Relaxed structures from a DFT study of Al(C2H5)3 adsorbed on Al-terminated θ-CuAl2(001) precovered with 8.2 Cl per nm²

They can include metastable forms and reference structures, such as a clean host or a free molecule. Learned potentials proposed many of the starting structures, and made any amorphous part.

A slab (Al65C6Cl12Cu24H15), relaxed in rev-vdW-DF2 with the first 48 atoms held:
122
Lattice="12.0884 0 0 0 12.0884 0 0 0 27.5" pbc="T T F"
Al 3.979 0.957 6
Al 10.023 0.957 6
Al 0.957 2.065 6
Al 7.001 2.065 6
Al 5.088 3.979 6
Al 11.132 3.979 6
Al 2.065 5.088 6
Al 8.11 5.088 6
Al 3.979 7.001 6
Al 10.023 7.001 6
Al 0.957 8.11 6
Al 7.001 8.11 6
Al 5.088 10.023 6
Al 11.132 10.023 6
Al 2.065 11.132 6
Al 8.11 11.132 6
Cu 0 0 7.218
Cu 6.044 0 7.218
Cu 3.022 3.022 7.218
Cu 9.066 3.022 7.218
Cu 0 6.044 7.218
Cu 6.044 6.044 7.218
Cu 3.022 9.066 7.218
Cu 9.066 9.066 7.218
Al 2.065 0.957 8.435
Al 8.11 0.957 8.435
Al 5.088 2.065 8.435
Al 11.132 2.065 8.435
Al 0.957 3.979 8.435
Al 7.001 3.979 8.435
Al 3.979 5.088 8.435
Al 10.023 5.088 8.435
Al 2.065 7.001 8.435
Al 8.11 7.001 8.435
Al 5.088 8.11 8.435
Al 11.132 8.11 8.435
Al 0.957 10.023 8.435
Al 7.001 10.023 8.435
Al 3.979 11.132 8.435
Al 10.023 11.132 8.435
Cu 0 0 9.653
Cu 6.044 0 9.653
Cu 3.022 3.022 9.653
Cu 9.066 3.022 9.653
Cu 0 6.044 9.653
Cu 6.044 6.044 9.653
Cu 3.022 9.066 9.653
Cu 9.066 9.066 9.653
Al 9.922 0.861 10.722
Al 11.23 3.884 10.721
Al 9.913 6.902 10.726
Al 11.218 9.946 10.724
Al 6.964 2.121 10.805
Al 2.122 5.175 10.801
Al 6.955 8.174 10.816
Al 2.103 11.162 10.822
Al 3.998 0.995 10.889
Al 1.019 2.018 10.891
Al 5.073 4.026 10.902
Al 8.026 5.02 10.93
Al 4.037 7.077 10.887
Al 0.997 8.077 10.855
Al 5.056 10.068 10.913
Al 8.036 11.076 10.922
Cu 6.11 0.096 12.142
Cu 9.008 2.986 12.102
Cu 2.959 3.153 12.118
Cu 0.035 6.005 12.078
Cu 9.019 9.057 12.082
Cu 6.117 6.148 12.175
Cu 2.945 9.15 12.198
Cu 0.104 12.051 12.157
Al 11.1 2.047 12.876
Al 10.046 5.064 12.876
Al 11.099 8.099 12.856
Al 10.067 11.138 12.888
Al 4.964 2.101 13.243
Al 4.06 5.16 13.23
Al 2.146 7.004 13.185
Al 2.288 1.02 13.254
Al 4.099 11.14 13.284
Al 6.778 4.042 13.446
Al 4.923 8.079 13.37
Al 6.805 10.068 13.41
Al 7.766 1.407 13.517
Al 1.223 4.349 13.477
Al 7.842 7.408 13.47
Al 1.333 10.47 13.645
Cl 11.982 2.816 14.826
Cl 9.208 5.885 14.818
Cl 11.851 8.794 14.817
Cl 9.178 11.948 14.813
Cl 3.605 1.819 15.158
Cl 5.15 4.767 15.209
Cl 5.4 11.049 15.203
Cl 1.507 5.619 15.341
Cl 7.754 8.751 15.327
Cl 7.686 2.675 15.424
Cl 4.176 7.953 15.49
Cl 1.621 11.209 15.684
H 6.962 6.278 16.705
H 1.954 7.878 17.438
H 3.689 10.38 17.648
H 6.213 9.782 17.748
H 3.345 5.712 17.782
C 6.749 6.363 17.786
Al 5.128 7.5 18.023
H 6.509 5.332 18.107
H 8.284 7.881 18.198
H 8.885 6.218 18.336
C 2.11 7.394 18.416
C 3.415 6.587 18.455
C 8.007 6.863 18.515
C 5.473 9.405 18.479
H 1.222 6.768 18.611
C 4.282 10.366 18.575
H 4.596 11.405 18.773
H 2.108 8.198 19.167
H 6.019 9.383 19.443
H 3.596 10.078 19.386
H 3.553 6.153 19.466
H 7.858 6.901 19.606

A slab (Al65C6Cl12Cu24H15), relaxed in rev-vdW-DF2 with the first 48 atoms held:
122
Lattice="12.0884 0 0 0 12.0884 0 0 0 27.5" pbc="T T F"
Al 3.979 0.957 6
Al 10.023 0.957 6
Al 0.957 2.065 6
Al 7.001 2.065 6
Al 5.088 3.979 6
Al 11.132 3.979 6
Al 2.065 5.088 6
Al 8.11 5.088 6
Al 3.979 7.001 6
Al 10.023 7.001 6
Al 0.957 8.11 6
Al 7.001 8.11 6
Al 5.088 10.023 6
Al 11.132 10.023 6
Al 2.065 11.132 6
Al 8.11 11.132 6
Cu 0 0 7.218
Cu 6.044 0 7.218
Cu 3.022 3.022 7.218
Cu 9.066 3.022 7.218
Cu 0 6.044 7.218
Cu 6.044 6.044 7.218
Cu 3.022 9.066 7.218
Cu 9.066 9.066 7.218
Al 2.065 0.957 8.435
Al 8.11 0.957 8.435
Al 5.088 2.065 8.435
Al 11.132 2.065 8.435
Al 0.957 3.979 8.435
Al 7.001 3.979 8.435
Al 3.979 5.088 8.435
Al 10.023 5.088 8.435
Al 2.065 7.001 8.435
Al 8.11 7.001 8.435
Al 5.088 8.11 8.435
Al 11.132 8.11 8.435
Al 0.957 10.023 8.435
Al 7.001 10.023 8.435
Al 3.979 11.132 8.435
Al 10.023 11.132 8.435
Cu 0 0 9.653
Cu 6.044 0 9.653
Cu 3.022 3.022 9.653
Cu 9.066 3.022 9.653
Cu 0 6.044 9.653
Cu 6.044 6.044 9.653
Cu 3.022 9.066 9.653
Cu 9.066 9.066 9.653
Al 9.927 0.865 10.726
Al 11.219 3.891 10.725
Al 9.921 6.904 10.718
Al 11.24 9.924 10.722
Al 6.963 2.12 10.805
Al 2.106 5.162 10.796
Al 6.957 8.177 10.792
Al 2.11 11.182 10.794
Al 4.01 1.01 10.888
Al 1.011 2.027 10.883
Al 5.07 4.035 10.891
Al 8.04 5.03 10.902
Al 4.007 7.064 10.908
Al 1.04 8.043 10.929
Al 5.061 10.082 10.908
Al 8.039 11.079 10.91
Cu 6.115 0.121 12.147
Cu 8.989 2.985 12.13
Cu 2.962 3.162 12.121
Cu 0.053 6.013 12.099
Cu 6.123 6.174 12.138
Cu 8.996 9.04 12.099
Cu 2.95 9.18 12.163
Cu 0.103 12.062 12.155
Al 11.099 2.062 12.889
Al 10.055 5.073 12.88
Al 11.084 8.094 12.864
Al 10.074 11.124 12.866
Al 2.294 1.034 13.22
Al 4.089 5.153 13.238
Al 5.013 8.176 13.235
Al 4.97 2.116 13.265
Al 6.79 4.064 13.338
Al 4.111 11.166 13.285
Al 6.84 10.122 13.4
Al 1.29 4.428 13.513
Al 2.273 7.097 13.46
Al 7.793 7.448 13.542
Al 7.75 1.411 13.581
Al 1.351 10.488 13.614
Cl 12.039 2.814 14.811
Cl 9.17 5.772 14.819
Cl 11.867 8.845 14.802
Cl 9.141 11.776 14.79
Cl 3.678 1.859 15.181
Cl 5.343 4.876 15.192
Cl 3.823 7.919 15.211
Cl 5.381 10.96 15.224
Cl 1.401 5.662 15.425
Cl 7.634 8.516 15.5
Cl 7.561 2.355 15.574
Cl 1.725 11.201 15.712
H 11.234 0.786 16.923
H 10.677 10.366 17.113
H 1.347 8.205 17.187
H 9.672 0.532 17.725
H 3.893 11.878 17.71
C 10.756 0.345 17.815
H 3.696 8.837 18.033
C 11.098 10.942 17.958
C 1.514 8.633 18.194
Al 0.948 10.539 18.154
H 1.682 0.86 18.479
H 3.179 7.249 18.627
H 11.111 0.925 18.68
C 2.946 8.328 18.658
H 0.79 8.1 18.841
C 3.588 11.939 18.767
H 10.59 10.532 18.853
C 2.062 12.005 18.915
H 4.087 0.738 19.192
H 4.009 11.057 19.272
H 3.115 8.665 19.693
H 1.793 12.063 19.988

A slab (Al65C6Cl12Cu24H15), relaxed in rev-vdW-DF2 with the first 48 atoms held:
122
Lattice="12.0884 0 0 0 12.0884 0 0 0 27.5" pbc="T T F"
Al 3.979 0.957 6
Al 10.023 0.957 6
Al 0.957 2.065 6
Al 7.001 2.065 6
Al 5.088 3.979 6
Al 11.132 3.979 6
Al 2.065 5.088 6
Al 8.11 5.088 6
Al 3.979 7.001 6
Al 10.023 7.001 6
Al 0.957 8.11 6
Al 7.001 8.11 6
Al 5.088 10.023 6
Al 11.132 10.023 6
Al 2.065 11.132 6
Al 8.11 11.132 6
Cu 0 0 7.218
Cu 6.044 0 7.218
Cu 3.022 3.022 7.218
Cu 9.066 3.022 7.218
Cu 0 6.044 7.218
Cu 6.044 6.044 7.218
Cu 3.022 9.066 7.218
Cu 9.066 9.066 7.218
Al 2.065 0.957 8.435
Al 8.11 0.957 8.435
Al 5.088 2.065 8.435
Al 11.132 2.065 8.435
Al 0.957 3.979 8.435
Al 7.001 3.979 8.435
Al 3.979 5.088 8.435
Al 10.023 5.088 8.435
Al 2.065 7.001 8.435
Al 8.11 7.001 8.435
Al 5.088 8.11 8.435
Al 11.132 8.11 8.435
Al 0.957 10.023 8.435
Al 7.001 10.023 8.435
Al 3.979 11.132 8.435
Al 10.023 11.132 8.435
Cu 0 0 9.653
Cu 6.044 0 9.653
Cu 3.022 3.022 9.653
Cu 9.066 3.022 9.653
Cu 0 6.044 9.653
Cu 6.044 6.044 9.653
Cu 3.022 9.066 9.653
Cu 9.066 9.066 9.653
Al 6.997 8.106 10.746
Al 0.849 8.205 10.747
Al 5.13 9.998 10.743
Al 10.059 0.977 10.836
Al 5.121 3.959 10.824
Al 11.145 3.961 10.825
Al 3.936 6.932 10.84
Al 9.955 6.983 10.805
Al 2.083 11.207 10.814
Al 8.173 11.177 10.785
Al 4.026 0.99 10.882
Al 7.043 2.043 10.877
Al 0.98 2.089 10.901
Al 2.037 5.055 10.909
Al 8.107 5.066 10.882
Al 11.081 10.075 10.955
Cu 12.081 0.022 12.139
Cu 3.099 3.034 12.147
Cu 9.134 3.001 12.087
Cu 11.976 6.015 12.111
Cu 2.991 9.149 12.113
Cu 9.026 9.152 12.114
Cu 6.163 12.027 12.084
Cu 6.046 5.987 12.178
Al 1.97 7.067 12.92
Al 5.16 8.244 12.943
Al 4.058 11.222 13.016
Al 5.238 1.983 13.243
Al 7.125 3.923 13.234
Al 8.131 0.993 13.318
Al 0.965 3.922 13.316
Al 7.763 7.38 13.294
Al 10.811 7.852 13.274
Al 1.185 10.317 13.348
Al 11.014 1.929 13.366
Al 10.018 11.163 13.35
Al 1.845 1.207 13.539
Al 7.103 10.175 13.502
Al 10.381 4.644 13.64
Al 4.41 4.651 13.565
Cl 2.946 6.199 14.748
Cl 0.449 8.493 14.739
Cl 4.302 0.603 14.936
Cl 8.423 4.578 15.013
Cl 9.306 7.533 15.052
Cl 1.396 11.589 15.234
Cl 7.422 1.525 15.34
Cl 1.804 2.781 15.253
H 7.912 10.905 15.276
Cl 11.645 5.146 15.429
H 3.485 9.969 15.356
Cl 10.709 1.847 15.51
Cl 10.327 10.666 15.451
Cl 5.013 3.988 15.595
Al 5.798 8.794 15.646
C 7 10.465 15.742
H 6.289 11.302 15.784
H 6.449 6.271 15.872
C 3.967 9.396 16.164
H 3.35 8.487 16.271
C 6.419 7.133 16.554
H 7.449 7.257 16.921
H 8.339 9.454 17.178
C 7.519 10.182 17.182
H 4.447 6.649 17.422
H 4.536 11.121 17.418
C 3.918 10.211 17.467
H 7.893 11.12 17.621
C 5.493 6.788 17.736
H 2.889 10.537 17.694
H 6.727 9.801 17.847
H 5.808 5.848 18.218
H 4.267 9.621 18.328
H 5.502 7.571 18.509

A slab (Al65C6Cl12Cu24H15), relaxed in rev-vdW-DF2 with the first 48 atoms held:
122
Lattice="12.0884 0 0 0 12.0884 0 0 0 27.5" pbc="T T F"
Al 3.979 0.957 6
Al 10.023 0.957 6
Al 0.957 2.065 6
Al 7.001 2.065 6
Al 5.088 3.979 6
Al 11.132 3.979 6
Al 2.065 5.088 6
Al 8.11 5.088 6
Al 3.979 7.001 6
Al 10.023 7.001 6
Al 0.957 8.11 6
Al 7.001 8.11 6
Al 5.088 10.023 6
Al 11.132 10.023 6
Al 2.065 11.132 6
Al 8.11 11.132 6
Cu 0 0 7.218
Cu 6.044 0 7.218
Cu 3.022 3.022 7.218
Cu 9.066 3.022 7.218
Cu 0 6.044 7.218
Cu 6.044 6.044 7.218
Cu 3.022 9.066 7.218
Cu 9.066 9.066 7.218
Al 2.065 0.957 8.435
Al 8.11 0.957 8.435
Al 5.088 2.065 8.435
Al 11.132 2.065 8.435
Al 0.957 3.979 8.435
Al 7.001 3.979 8.435
Al 3.979 5.088 8.435
Al 10.023 5.088 8.435
Al 2.065 7.001 8.435
Al 8.11 7.001 8.435
Al 5.088 8.11 8.435
Al 11.132 8.11 8.435
Al 0.957 10.023 8.435
Al 7.001 10.023 8.435
Al 3.979 11.132 8.435
Al 10.023 11.132 8.435
Cu 0 0 9.653
Cu 6.044 0 9.653
Cu 3.022 3.022 9.653
Cu 9.066 3.022 9.653
Cu 0 6.044 9.653
Cu 6.044 6.044 9.653
Cu 3.022 9.066 9.653
Cu 9.066 9.066 9.653
Al 9.934 0.872 10.726
Al 11.226 3.89 10.721
Al 9.909 6.897 10.715
Al 11.232 9.931 10.729
Al 6.961 2.135 10.799
Al 2.107 5.165 10.792
Al 6.958 8.159 10.8
Al 2.106 11.172 10.802
Al 4 1.008 10.879
Al 1.015 2.022 10.883
Al 5.065 4.043 10.903
Al 8.026 5.015 10.93
Al 4.014 7.062 10.915
Al 1.037 8.051 10.929
Al 5.065 10.072 10.894
Al 8.05 11.092 10.887
Cu 6.103 0.13 12.12
Cu 9.014 2.982 12.106
Cu 2.955 3.164 12.12
Cu 0.051 6.025 12.084
Cu 8.969 9.047 12.124
Cu 6.13 6.156 12.17
Cu 2.962 9.168 12.161
Cu 0.105 12.054 12.175
Al 11.115 2.063 12.887
Al 10.066 5.067 12.874
Al 11.068 8.098 12.854
Al 10.055 11.139 12.878
Al 2.301 1.019 13.211
Al 4.97 2.125 13.243
Al 4.067 5.154 13.24
Al 5.002 8.155 13.27
Al 6.82 10.118 13.293
Al 4.126 11.158 13.288
Al 7.766 1.398 13.515
Al 6.795 4.062 13.462
Al 1.278 4.45 13.505
Al 2.262 7.111 13.482
Al 7.77 7.461 13.602
Al 1.369 10.466 13.611
Cl 12.045 2.859 14.797
Cl 9.29 5.787 14.826
Cl 11.862 8.871 14.779
Cl 9.057 11.809 14.8
Cl 3.659 1.822 15.167
Cl 5.261 4.863 15.227
Cl 3.818 7.924 15.243
Cl 5.452 10.952 15.195
Cl 7.683 2.598 15.44
Cl 1.355 5.727 15.412
Cl 7.489 8.28 15.622
Cl 1.901 11.013 15.715
H 11.313 0.391 16.412
H 10.165 9.474 17.02
C 11.534 0.538 17.487
H 0.052 1.462 17.532
H 0.496 8.607 17.603
H 9.645 1.612 17.884
H 3.68 10.083 17.93
H 10.195 8.002 18.002
C 10.486 9.067 17.993
Al 0.621 11.12 18.054
H 9.557 11.953 18.168
C 10.217 0.742 18.252
C 11.986 9.276 18.252
H 2.8 0.33 18.467
H 9.874 9.57 18.757
C 3.376 10.37 18.95
C 2.357 11.519 18.933
H 10.39 0.91 19.327
H 0.145 8.944 19.278
H 2.964 9.467 19.426
H 4.298 10.631 19.497
H 2.12 11.821 19.972

A slab (Al65C6Cl12Cu24H15), relaxed in rev-vdW-DF2 with the first 48 atoms held:
122
Lattice="12.0884 0 0 0 12.0884 0 0 0 27.5" pbc="T T F"
Al 3.979 0.957 6
Al 10.023 0.957 6
Al 0.957 2.065 6
Al 7.001 2.065 6
Al 5.088 3.979 6
Al 11.132 3.979 6
Al 2.065 5.088 6
Al 8.11 5.088 6
Al 3.979 7.001 6
Al 10.023 7.001 6
Al 0.957 8.11 6
Al 7.001 8.11 6
Al 5.088 10.023 6
Al 11.132 10.023 6
Al 2.065 11.132 6
Al 8.11 11.132 6
Cu 0 0 7.218
Cu 6.044 0 7.218
Cu 3.022 3.022 7.218
Cu 9.066 3.022 7.218
Cu 0 6.044 7.218
Cu 6.044 6.044 7.218
Cu 3.022 9.066 7.218
Cu 9.066 9.066 7.218
Al 2.065 0.957 8.435
Al 8.11 0.957 8.435
Al 5.088 2.065 8.435
Al 11.132 2.065 8.435
Al 0.957 3.979 8.435
Al 7.001 3.979 8.435
Al 3.979 5.088 8.435
Al 10.023 5.088 8.435
Al 2.065 7.001 8.435
Al 8.11 7.001 8.435
Al 5.088 8.11 8.435
Al 11.132 8.11 8.435
Al 0.957 10.023 8.435
Al 7.001 10.023 8.435
Al 3.979 11.132 8.435
Al 10.023 11.132 8.435
Cu 0 0 9.653
Cu 6.044 0 9.653
Cu 3.022 3.022 9.653
Cu 9.066 3.022 9.653
Cu 0 6.044 9.653
Cu 6.044 6.044 9.653
Cu 3.022 9.066 9.653
Cu 9.066 9.066 9.653
Al 3.879 0.844 10.742
Al 3.975 6.989 10.739
Al 0.886 2.081 10.806
Al 5.162 3.931 10.839
Al 2.078 5.119 10.761
Al 8.127 5.125 10.823
Al 0.904 8.167 10.785
Al 5.107 9.948 10.798
Al 11.114 10.066 10.839
Al 8.132 11.153 10.823
Al 10.003 0.985 10.911
Al 7.037 2.026 10.925
Al 11.094 4.02 10.876
Al 10.044 7.042 10.87
Al 7.029 8.108 10.887
Al 2.008 11.07 10.963
Cu 2.936 2.997 12.111
Cu 0.051 6.156 12.082
Cu 2.911 9.002 12.123
Cu 9.097 9.139 12.086
Cu 6.066 11.972 12.102
Cu 12.076 12.087 12.144
Cu 9.037 3.104 12.153
Cu 6.106 6.059 12.177
Al 5.008 1.96 12.927
Al 3.858 5.163 12.938
Al 0.812 4.027 13.027
Al 10.094 5.232 13.23
Al 8.171 7.133 13.249
Al 4.197 10.827 13.237
Al 4.697 7.77 13.283
Al 11.085 8.125 13.325
Al 8.154 0.97 13.374
Al 1.746 1.222 13.374
Al 0.924 10.01 13.376
Al 10.162 11.035 13.364
Al 10.9 1.875 13.53
Al 1.899 7.032 13.536
Al 7.417 4.423 13.572
Al 7.441 10.369 13.601
Cl 3.601 0.461 14.729
Cl 5.887 2.947 14.753
Cl 11.449 4.415 14.977
Cl 7.551 8.461 15.027
Cl 4.615 9.361 15.018
H 3.104 3.236 15.151
Cl 0.506 1.457 15.268
Cl 9.328 1.874 15.255
H 0.867 7.489 15.326
Cl 10.617 7.502 15.39
Cl 6.989 11.717 15.372
Cl 1.425 10.373 15.462
Cl 10.255 10.775 15.511
Cl 8.014 5.095 15.6
Al 3.348 5.757 15.681
C 1.827 7.157 15.779
H 1.663 3.899 15.885
H 2.374 8.095 15.949
C 2.76 3.873 15.98
H 5.726 6.776 16.037
C 4.867 6.557 16.689
H 0.667 5.751 17.039
H 4.52 7.539 17.056
C 1.34 6.61 17.153
C 3.124 3.206 17.314
H 2.634 2.221 17.402
H 4.207 3.043 17.41
H 5.762 4.742 17.554
H 0.793 7.404 17.685
H 2.177 6.307 17.809
C 5.367 5.715 17.876
H 2.805 3.804 18.181
H 6.187 6.233 18.401
H 4.575 5.522 18.615
